Relaxed structures from a DFT study of Si(OEt)4 adsorbed on Si0.5Ge0.5(100)-(2×1), with one H on each dimer atom

They can include metastable forms and reference structures, such as a clean host or a free molecule. Learned potentials proposed many of the starting structures, and made any amorphous part.

A slab (C8Ge28H44O4Si29), relaxed in r2SCAN+rVV10 with the first 32 atoms held:
113
Lattice="11.0667 0 0 0 11.0667 0 0 0 35" pbc="T T F"
H 3.598 0.842 5.015
H 9.121 0.841 5.006
H 4.704 1.916 5.021
H 10.257 1.954 5.036
H 0.807 3.582 5.037
H 6.372 3.599 5.017
H 1.93 4.685 5.029
H 7.483 4.721 5.046
H 9.133 6.326 5.044
H 3.584 6.371 5
H 4.724 7.489 5.036
H 10.237 7.505 5.044
H 0.831 9.102 5.049
H 6.342 9.119 5.042
H 1.928 10.234 5.017
H 7.467 10.225 5.018
Ge 2.767 0 5.959
Ge 8.3 0 5.959
Si 0 2.767 5.959
Ge 5.533 2.767 5.959
Ge 2.767 5.533 5.959
Si 8.3 5.533 5.959
Si 0 8.3 5.959
Si 5.533 8.3 5.959
Si 1.383 1.383 7.343
Ge 6.917 1.383 7.343
Si 4.15 4.15 7.343
Ge 9.683 4.15 7.343
Si 1.383 6.917 7.343
Si 6.917 6.917 7.343
Ge 4.15 9.683 7.343
Ge 9.683 9.683 7.343
Si 2.724 2.807 8.674
Si 0.051 5.513 8.702
Ge 5.533 5.535 8.721
Ge 2.754 8.277 8.742
Si 8.258 8.301 8.688
Si 5.549 11.046 8.714
Ge 11.065 0.045 8.761
Ge 8.332 2.741 8.787
Ge 4.116 1.383 9.982
Ge 9.668 6.899 9.986
Si 1.369 4.13 10.136
Si 6.933 4.166 10.06
Si 1.395 9.699 10.057
Si 9.716 1.399 10.227
Ge 4.162 6.919 10.224
Ge 6.904 9.663 10.168
Ge 5.529 2.779 11.358
Si 8.283 5.545 11.357
Ge 11.053 8.322 11.365
Si 2.77 11.054 11.356
Si 0.037 2.768 11.577
Ge 2.729 5.494 11.621
Si 5.538 8.303 11.645
Ge 8.34 11.055 11.627
Si 1.458 1.29 12.814
Si 6.995 6.838 12.845
Si 4.08 9.773 12.843
Ge 6.828 1.437 12.911
Ge 9.634 4.237 12.852
Ge 1.285 6.988 12.937
Si 9.777 9.608 12.909
Ge 4.229 4.08 12.952
Si 4.999 0.464 14.097
Ge 3.259 2.174 14.138
Ge 7.779 3.308 14.147
Si 6.082 5.068 14.105
Si 10.518 6.054 14.139
Ge 8.794 7.79 14.13
Ge 2.252 8.89 14.126
Si 0.5 10.602 14.064
H 5.36 0.075 15.49
H 5.768 5.486 15.495
H 10.859 5.648 15.534
H 0.158 11.015 15.458
H 2.828 2.489 15.58
H 8.176 2.934 15.583
H 8.367 8.162 15.557
H 2.631 8.576 15.582
H 2.486 5.005 15.848
H 3.633 6.337 16.076
H 5.072 8.88 16.307
H 8.14 5.754 16.502
C 2.993 5.621 16.597
H 4.57 4.19 16.981
H 2.236 6.178 17.153
O 6.041 7.385 17.291
C 5.37 8.645 17.334
H 7.174 9.816 17.271
H 8.765 4.391 17.44
C 3.81 4.756 17.533
C 8.267 5.36 17.519
H 10.085 6.433 17.903
H 4.453 8.566 17.931
C 6.279 9.719 17.889
H 5.766 10.683 17.904
H 3.17 4.032 18.044
O 6.98 5.102 18.079
Si 5.89 6.251 18.448
C 9.095 6.317 18.35
H 8.626 7.302 18.399
O 4.428 5.548 18.544
H 6.58 9.468 18.906
H 9.215 5.94 19.367
O 6.107 6.986 19.88
H 6.518 4.474 20.878
H 4.653 6.136 21.078
C 5.698 6.455 21.142
C 6.581 5.306 21.582
H 7.623 5.625 21.643
H 5.758 7.281 21.855
H 6.271 4.949 22.566

A slab (C8Ge28H44O4Si29), relaxed in r2SCAN+rVV10 with the first 32 atoms held:
113
Lattice="11.0667 0 0 0 11.0667 0 0 0 35" pbc="T T F"
H 3.598 0.842 5.015
H 9.121 0.841 5.006
H 4.704 1.916 5.021
H 10.257 1.954 5.036
H 0.807 3.582 5.037
H 6.372 3.599 5.017
H 1.93 4.685 5.029
H 7.483 4.721 5.046
H 9.133 6.326 5.044
H 3.584 6.371 5
H 4.724 7.489 5.036
H 10.237 7.505 5.044
H 0.831 9.102 5.049
H 6.342 9.119 5.042
H 1.928 10.234 5.017
H 7.467 10.225 5.018
Ge 2.767 0 5.959
Ge 8.3 0 5.959
Si 0 2.767 5.959
Ge 5.533 2.767 5.959
Ge 2.767 5.533 5.959
Si 8.3 5.533 5.959
Si 0 8.3 5.959
Si 5.533 8.3 5.959
Si 1.383 1.383 7.343
Ge 6.917 1.383 7.343
Si 4.15 4.15 7.343
Ge 9.683 4.15 7.343
Si 1.383 6.917 7.343
Si 6.917 6.917 7.343
Ge 4.15 9.683 7.343
Ge 9.683 9.683 7.343
Si 2.724 2.806 8.674
Si 0.051 5.512 8.703
Ge 5.535 5.532 8.722
Ge 2.753 8.278 8.742
Si 8.258 8.303 8.688
Si 5.549 11.047 8.715
Ge 11.064 0.046 8.761
Ge 8.334 2.739 8.787
Ge 4.116 1.383 9.985
Ge 9.665 6.899 9.985
Si 1.366 4.124 10.135
Si 6.935 4.159 10.06
Si 1.395 9.703 10.056
Si 9.715 1.398 10.232
Ge 4.163 6.918 10.22
Ge 6.908 9.668 10.169
Ge 5.536 2.77 11.365
Si 8.284 5.539 11.355
Ge 11.051 8.327 11.361
Si 2.768 11.056 11.357
Si 0.036 2.762 11.585
Ge 2.73 5.488 11.611
Si 5.539 8.307 11.635
Ge 8.34 11.06 11.641
Si 1.459 1.285 12.829
Si 6.988 6.836 12.832
Si 4.085 9.775 12.835
Ge 6.826 1.437 12.939
Ge 4.227 4.076 12.945
Ge 9.631 4.233 12.858
Ge 1.288 6.984 12.918
Si 9.782 9.609 12.917
Si 4.997 0.449 14.119
Ge 3.264 2.175 14.144
Si 6.065 5.083 14.107
Si 10.524 6.055 14.126
Ge 8.795 7.777 14.109
Ge 2.274 8.866 14.117
Si 0.521 10.58 14.074
Ge 7.767 3.328 14.155
H 5.341 0.028 15.509
H 5.729 5.509 15.497
H 10.867 5.687 15.532
H 8.365 8.121 15.54
H 0.195 10.973 15.476
H 2.836 2.529 15.577
H 8.149 2.986 15.595
H 2.671 8.526 15.563
H 0.329 3.339 16.113
H 10.22 2.02 16.225
H 8.852 10.432 16.345
H 5.749 2.45 16.398
C 10.846 2.699 16.807
H 9.275 4.138 17.185
H 6.721 9.497 17.248
O 7.846 0.868 17.279
H 5.035 3.786 17.313
H 0.501 2.103 17.37
C 5.554 2.829 17.411
C 8.519 10.675 17.359
H 3.748 1.7 17.681
C 10 3.535 17.744
H 8.111 8.641 17.933
C 7.596 9.603 17.894
O 6.8 3.111 18.046
H 9.414 10.765 17.986
H 5.201 0.867 18.248
C 4.708 1.839 18.183
H 10.627 4.222 18.319
Si 7.887 1.978 18.468
O 9.319 2.712 18.689
H 7.262 9.861 18.899
H 4.522 2.2 19.196
O 7.581 1.21 19.867
H 7.199 3.735 20.849
C 7.907 1.718 21.161
H 8.966 1.992 21.185
H 5.986 2.631 21.512
C 7.043 2.903 21.538
H 7.754 0.893 21.86
H 7.287 3.242 22.547

A slab (C8Ge28H44O4Si29), relaxed in r2SCAN+rVV10 with the first 32 atoms held:
113
Lattice="11.0667 0 0 0 11.0667 0 0 0 35" pbc="T T F"
H 3.598 0.842 5.015
H 9.121 0.841 5.006
H 4.704 1.916 5.021
H 10.257 1.954 5.036
H 0.807 3.582 5.037
H 6.372 3.599 5.017
H 1.93 4.685 5.029
H 7.483 4.721 5.046
H 9.133 6.326 5.044
H 3.584 6.371 5
H 4.724 7.489 5.036
H 10.237 7.505 5.044
H 0.831 9.102 5.049
H 6.342 9.119 5.042
H 1.928 10.234 5.017
H 7.467 10.225 5.018
Ge 2.767 0 5.959
Ge 8.3 0 5.959
Si 0 2.767 5.959
Ge 5.533 2.767 5.959
Ge 2.767 5.533 5.959
Si 8.3 5.533 5.959
Si 0 8.3 5.959
Si 5.533 8.3 5.959
Si 1.383 1.383 7.343
Ge 6.917 1.383 7.343
Si 4.15 4.15 7.343
Ge 9.683 4.15 7.343
Si 1.383 6.917 7.343
Si 6.917 6.917 7.343
Ge 4.15 9.683 7.343
Ge 9.683 9.683 7.343
Si 2.724 2.806 8.674
Si 0.048 5.513 8.702
Ge 5.534 5.533 8.722
Ge 2.754 8.278 8.741
Si 8.258 8.304 8.689
Si 5.551 11.046 8.713
Ge 11.064 0.045 8.761
Ge 8.332 2.74 8.787
Ge 4.12 1.382 9.982
Ge 9.664 6.901 9.987
Si 1.364 4.126 10.132
Si 6.933 4.162 10.061
Si 1.398 9.702 10.056
Si 9.714 1.398 10.231
Ge 4.163 6.921 10.221
Ge 6.908 9.669 10.17
Ge 5.537 2.768 11.364
Si 8.276 5.546 11.358
Ge 11.054 8.325 11.36
Si 2.772 11.056 11.355
Si 0.034 2.764 11.582
Ge 2.725 5.49 11.607
Si 5.539 8.31 11.64
Ge 8.341 11.061 11.641
Si 1.461 1.287 12.819
Si 6.989 6.846 12.845
Si 4.088 9.778 12.839
Ge 6.825 1.435 12.944
Ge 4.218 4.072 12.934
Ge 9.629 4.24 12.852
Ge 1.284 6.98 12.922
Si 9.783 9.606 12.912
Si 4.992 0.456 14.127
Ge 3.257 2.178 14.145
Si 6.048 5.082 14.096
Si 10.519 6.054 14.133
Ge 8.797 7.788 14.121
Ge 2.272 8.866 14.112
Si 0.525 10.58 14.06
Ge 7.76 3.34 14.152
H 5.339 0.043 15.518
H 5.694 5.465 15.494
H 10.861 5.652 15.53
H 8.394 8.164 15.546
H 0.223 10.98 15.464
H 2.823 2.529 15.578
H 8.142 3.045 15.609
H 2.654 8.534 15.563
H 5.35 8.451 15.822
H 10.098 1.904 16.416
H 9.15 10.662 16.389
H 7.857 0.788 16.558
H 6.427 7.383 16.728
H 10.954 8.072 16.81
C 5.721 8.213 16.826
C 8.736 0.364 17.056
C 9.767 1.43 17.342
H 4.036 6.981 17.338
O 6.407 9.374 17.291
C 4.577 7.84 17.742
H 10.638 0.998 17.837
C 10.971 8.422 17.845
H 3.878 8.674 17.84
H 10.915 9.512 17.842
H 9.346 2.199 17.993
O 8.573 8.13 17.99
H 0.858 8.128 18.29
O 8.331 10.838 18.291
Si 7.614 9.382 18.38
C 9.816 7.826 18.622
H 9.896 6.736 18.654
H 4.948 7.581 18.736
H 5.296 0.034 19.329
H 9.811 8.188 19.656
O 7.169 9.194 19.93
C 5.284 10.69 20.341
H 4.586 9.851 20.36
H 7.366 0.018 20.738
C 6.668 10.243 20.761
H 4.916 0.395 21.02
H 6.651 9.844 21.778

A slab (C8Ge28H44O4Si29), relaxed in r2SCAN+rVV10 with the first 32 atoms held:
113
Lattice="11.0667 0 0 0 11.0667 0 0 0 35" pbc="T T F"
H 3.598 0.842 5.015
H 9.121 0.841 5.006
H 4.704 1.916 5.021
H 10.257 1.954 5.036
H 0.807 3.582 5.037
H 6.372 3.599 5.017
H 1.93 4.685 5.029
H 7.483 4.721 5.046
H 9.133 6.326 5.044
H 3.584 6.371 5
H 4.724 7.489 5.036
H 10.237 7.505 5.044
H 0.831 9.102 5.049
H 6.342 9.119 5.042
H 1.928 10.234 5.017
H 7.467 10.225 5.018
Ge 2.767 0 5.959
Ge 8.3 0 5.959
Si 0 2.767 5.959
Ge 5.533 2.767 5.959
Ge 2.767 5.533 5.959
Si 8.3 5.533 5.959
Si 0 8.3 5.959
Si 5.533 8.3 5.959
Si 1.383 1.383 7.343
Ge 6.917 1.383 7.343
Si 4.15 4.15 7.343
Ge 9.683 4.15 7.343
Si 1.383 6.917 7.343
Si 6.917 6.917 7.343
Ge 4.15 9.683 7.343
Ge 9.683 9.683 7.343
Si 2.724 2.808 8.676
Si 0.051 5.513 8.704
Ge 5.532 5.533 8.721
Ge 2.754 8.276 8.74
Si 8.259 8.303 8.689
Si 5.549 11.047 8.714
Ge 11.063 0.046 8.76
Ge 8.331 2.742 8.786
Ge 4.118 1.385 9.984
Ge 9.667 6.9 9.988
Si 1.367 4.129 10.139
Si 6.931 4.163 10.06
Si 1.395 9.7 10.051
Si 9.716 1.403 10.228
Ge 4.159 6.915 10.222
Ge 6.905 9.667 10.169
Si 2.767 11.055 11.349
Ge 5.532 2.777 11.367
Si 8.279 5.544 11.355
Ge 11.057 8.325 11.363
Si 0.037 2.767 11.584
Ge 2.728 5.489 11.626
Si 5.534 8.303 11.635
Ge 8.341 11.064 11.63
Si 1.462 1.285 12.817
Si 6.981 6.834 12.837
Si 4.08 9.773 12.828
Ge 6.83 1.439 12.929
Ge 9.628 4.241 12.855
Ge 1.286 6.99 12.938
Si 9.782 9.615 12.903
Ge 4.225 4.07 12.96
Si 5.001 0.445 14.102
Ge 3.263 2.16 14.149
Si 6.061 5.08 14.123
Si 10.505 6.069 14.13
Ge 8.782 7.8 14.104
Ge 2.268 8.885 14.127
Si 0.509 10.595 14.069
Ge 7.773 3.325 14.162
H 5.359 0.009 15.483
H 5.709 5.524 15.499
H 10.818 5.694 15.538
H 8.357 8.187 15.53
H 0.163 11.011 15.461
H 2.822 2.466 15.584
H 8.205 2.963 15.593
H 2.678 8.562 15.573
H 3.177 4.83 15.872
H 2.236 6.247 16.357
H 0.943 4.128 16.682
C 2.719 5.339 16.728
H 6.297 1.98 16.973
H 7.754 4.849 17.046
H 8.731 6.322 17.148
H 6.28 6.852 17.33
H 3.998 1.074 17.394
O 5.056 3.53 17.42
C 1.707 4.434 17.4
O 3.75 5.768 17.618
C 8.053 5.669 17.701
C 5.699 2.317 17.826
H 2.184 3.532 17.79
C 4.687 1.264 18.219
H 1.218 4.949 18.229
C 6.841 6.441 18.176
Si 4.718 4.753 18.442
H 5.192 0.328 18.465
H 8.595 5.25 18.551
H 6.391 2.517 18.653
H 7.142 7.277 18.812
O 5.994 5.608 18.966
H 4.113 1.593 19.086
O 4.072 4.095 19.781
H 2.977 6.539 20.298
H 1.869 5.257 20.809
C 3.953 4.762 21.039
C 2.811 5.756 21.04
H 4.899 5.259 21.276
H 3.785 3.981 21.784
H 2.722 6.225 22.022

The free adsorbate (C8H20O4Si), relaxed in r2SCAN+rVV10:
33
C8H20O4Si
Si -0.213 -0.159 -0.039
C -2.779 -1.066 -2.059
C -2.204 -1.792 -0.861
O -1.663 -0.879 0.095
H -1.999 -0.522 -2.594
H -3.542 -0.353 -1.743
H -3.236 -1.779 -2.749
H -1.427 -2.498 -1.17
H -2.983 -2.355 -0.342
C 3.113 -0.511 -0.063
C 2.124 -1.054 -1.072
O 0.848 -1.306 -0.483
H 4.089 -0.368 -0.532
H 2.777 0.45 0.331
H 3.227 -1.203 0.772
H 2.005 -0.356 -1.907
H 2.469 -2.008 -1.474
C 0.213 3.339 -0.627
C -0.771 2.267 -1.04
O -0.112 1.006 -1.168
H 0.634 3.105 0.351
H 1.026 3.406 -1.351
H -0.283 4.31 -0.571
H -1.589 2.197 -0.314
H -1.212 2.497 -2.014
C 0.645 -1.127 3.061
C -0.293 -0.008 2.663
O 0.057 0.553 1.397
H 1.676 -0.771 3.092
H 0.38 -1.508 4.049
H 0.59 -1.952 2.348
H -1.326 -0.365 2.628
H -0.242 0.811 3.385
